Relaxed structures from a DFT study of SiH2I2 adsorbed on amorphous SiO2 with 4.1 Si-CH3 per nm²

They can include metastable forms and reference structures, such as a clean host or a free molecule. Learned potentials proposed many of the starting structures, and made any amorphous part.

A slab (C6H26I2O54Si30), relaxed in r2SCAN+rVV10 with the first 34 atoms held:
118
Lattice="12.0481 0 0 -0.1842 12.0409 0 0 0 32" pbc="T T F"
H 6.495 8.504 5
H 1.397 2.37 5.221
H 5.891 4.253 5.189
H 11.44 11.547 5.236
O 0.269 11.591 5.618
O 0.771 2.226 5.933
O 8.161 3.645 6.092
H 10.633 4.226 6.212
Si 6.606 3.958 6.436
Si 6.571 8.685 6.449
Si 0.771 0.764 6.654
O 7.192 10.182 6.744
H 2.94 4.14 6.884
Si 9.444 3.98 7.027
O 5.941 2.668 7.147
O 7.549 7.546 7.092
O 5.076 8.57 7.086
O 2.237 0.405 7.21
O 6.488 5.182 7.481
O 9.145 0.083 7.704
O 11.695 0.874 7.784
O 9.067 5.368 7.81
O 3.884 10.753 7.875
O 9.703 2.679 7.951
Si 7.654 6.183 7.968
Si 7.948 10.878 8
Si 3.326 0.06 8.346
Si 10.2 1.178 8.301
Si 4.285 9.267 8.312
O 8.806 9.659 8.647
O 2.967 8.441 8.835
O 6.863 11.426 9.101
O 5.329 9.28 9.562
O 2.308 11.819 9.685
Si 2.998 4.31 8.334
O 2.999 5.904 8.479
O 4.47 1.163 8.658
Si 5.356 2.518 8.667
O 4.362 3.742 8.986
O 1.771 3.646 9.165
O 7.331 6.455 9.527
Si 2.852 7.032 9.596
O 6.51 2.623 9.818
O 10.333 1.087 9.901
Si 9.223 9.485 10.204
O 1.424 6.813 10.34
O 10.703 10.047 10.437
O 11.703 3.279 10.579
O 4.147 7.033 10.587
Si 1.273 3.346 10.679
O 9.046 7.974 10.715
Si 7.105 11.456 10.711
O 9.015 3.142 10.819
Si 10.439 2.335 10.931
Si 4.986 8.399 10.918
Si 7.57 2.408 11.029
Si 7.709 7.085 10.963
Si 2.022 0.324 11.126
O 7.923 0.841 11.066
O 8.202 10.355 11.093
O 1.971 1.959 11.192
O 0.334 11.865 11.351
O 6.428 7.958 11.513
O 1.656 4.595 11.685
Si 11.459 10.613 11.746
O 5.883 11.226 11.745
Si 1.171 6.16 11.811
O 3.983 9.252 11.859
O 8.071 5.987 12.068
O 0.346 9.368 12.185
O 2.789 11.665 12.241
O 10.74 1.773 12.403
O 11.723 6.207 12.448
O 7.06 2.725 12.543
O 1.955 7.208 12.799
Si 3.382 10.314 12.93
O 10.415 11.193 12.861
H 10.411 4.32 13.163
H 8.938 3.444 13.285
Si 1.165 8.558 13.323
Si 5.996 11.194 13.405
Si 10.331 0.654 13.502
Si 8.574 5.837 13.623
C 9.492 4.241 13.745
H 7.09 9.064 13.698
H 8.306 10.33 13.716
O 6.229 0.672 13.935
O 8.772 0.971 13.853
Si 7.365 1.814 13.901
O 2.271 9.588 13.866
Si 11.324 6.657 14.009
O 9.729 6.957 14.002
C 7.302 10.076 14.044
O 4.556 10.69 13.95
I 3.074 2.817 14.441
H 6.304 5.399 14.444
O 0.056 8.056 14.382
H 6.725 7.103 14.595
H 0.375 0.669 14.749
C 7.107 6.087 14.716
H 9.757 3.962 14.763
H 11.976 4.404 14.887
C 11.371 0.811 15.006
H 7.271 10.079 15.136
C 11.96 5.432 15.244
H 11.267 1.795 15.468
C 7.158 2.746 15.473
H 6.163 3.196 15.503
H 0.937 5.71 15.497
H 11.102 0.055 15.746
H 7.887 3.523 15.671
H 7.343 5.944 15.772
H 4.84 0.762 16.208
H 11.379 5.464 16.169
Si 3.494 1.341 16.336
H 7.209 2.015 16.284
H 2.439 0.309 16.364
I 3.419 2.581 18.442

A slab (C6H26I2O54Si30), relaxed in r2SCAN+rVV10 with the first 34 atoms held:
118
Lattice="12.0481 0 0 -0.1842 12.0409 0 0 0 32" pbc="T T F"
H 6.495 8.504 5
H 1.397 2.37 5.221
H 5.891 4.253 5.189
H 11.44 11.547 5.236
O 0.269 11.591 5.618
O 0.771 2.226 5.933
O 8.161 3.645 6.092
H 10.633 4.226 6.212
Si 6.606 3.958 6.436
Si 6.571 8.685 6.449
Si 0.771 0.764 6.654
O 7.192 10.182 6.744
H 2.94 4.14 6.884
Si 9.444 3.98 7.027
O 5.941 2.668 7.147
O 7.549 7.546 7.092
O 5.076 8.57 7.086
O 2.237 0.405 7.21
O 6.488 5.182 7.481
O 9.145 0.083 7.704
O 11.695 0.874 7.784
O 9.067 5.368 7.81
O 3.884 10.753 7.875
O 9.703 2.679 7.951
Si 7.654 6.183 7.968
Si 7.948 10.878 8
Si 3.326 0.06 8.346
Si 10.2 1.178 8.301
Si 4.285 9.267 8.312
O 8.806 9.659 8.647
O 2.967 8.441 8.835
O 6.863 11.426 9.101
O 5.329 9.28 9.562
O 2.308 11.819 9.685
Si 2.997 4.308 8.335
O 2.995 5.902 8.479
O 4.47 1.164 8.659
Si 5.356 2.518 8.666
O 4.364 3.743 8.985
O 1.775 3.64 9.17
O 7.331 6.456 9.527
Si 2.851 7.031 9.596
O 6.512 2.627 9.816
O 10.336 1.087 9.9
Si 9.223 9.486 10.203
O 1.425 6.813 10.341
O 10.705 10.043 10.433
O 11.708 3.278 10.586
O 4.147 7.032 10.586
Si 1.279 3.344 10.686
O 9.046 7.974 10.716
Si 7.105 11.458 10.713
O 9.019 3.143 10.818
Si 10.441 2.335 10.931
Si 4.987 8.398 10.917
Si 7.572 2.41 11.026
Si 7.708 7.086 10.963
Si 2.023 0.323 11.128
O 7.926 0.843 11.059
O 8.204 10.357 11.093
O 1.975 1.957 11.202
O 0.336 11.862 11.351
O 6.428 7.959 11.514
O 1.661 4.594 11.688
Si 11.463 10.608 11.741
Si 1.175 6.157 11.811
O 5.888 11.232 11.752
O 3.984 9.252 11.857
O 8.069 5.985 12.066
O 0.352 9.365 12.18
O 2.788 11.663 12.244
O 10.74 1.766 12.401
O 11.726 6.208 12.446
O 7.06 2.727 12.539
O 1.959 7.202 12.801
Si 3.386 10.313 12.929
O 10.417 11.184 12.857
H 10.42 4.332 13.136
H 8.954 3.442 13.273
Si 1.169 8.553 13.319
Si 5.995 11.205 13.415
Si 10.319 0.644 13.492
Si 8.579 5.833 13.617
C 9.508 4.242 13.728
H 7.076 9.073 13.733
H 8.303 10.328 13.717
O 8.76 0.956 13.833
O 6.216 0.684 13.941
Si 7.362 1.815 13.897
O 2.274 9.582 13.864
Si 11.323 6.659 14.004
O 9.729 6.96 13.995
O 4.556 10.688 13.95
C 7.3 10.089 14.059
O 0.057 8.057 14.378
H 6.32 5.376 14.46
H 6.721 7.088 14.579
H 0.356 0.666 14.719
I 3.102 2.684 14.702
H 9.785 3.962 14.742
C 7.116 6.079 14.716
H -0.054 4.411 14.876
C 11.357 0.806 14.999
C 11.954 5.435 15.244
H 7.277 10.111 15.152
H 11.257 1.791 15.459
C 7.205 2.754 15.468
H 0.921 5.729 15.521
H 2.278 11.67 15.517
H 6.184 3.127 15.571
H 7.891 3.581 15.603
H 11.102 0.047 15.74
H 7.359 5.958 15.773
H 11.354 5.45 16.157
Si 2.845 0.834 16.275
H 7.364 2.037 16.277
H 1.8 1.222 17.245
I 4.856 0.316 17.553
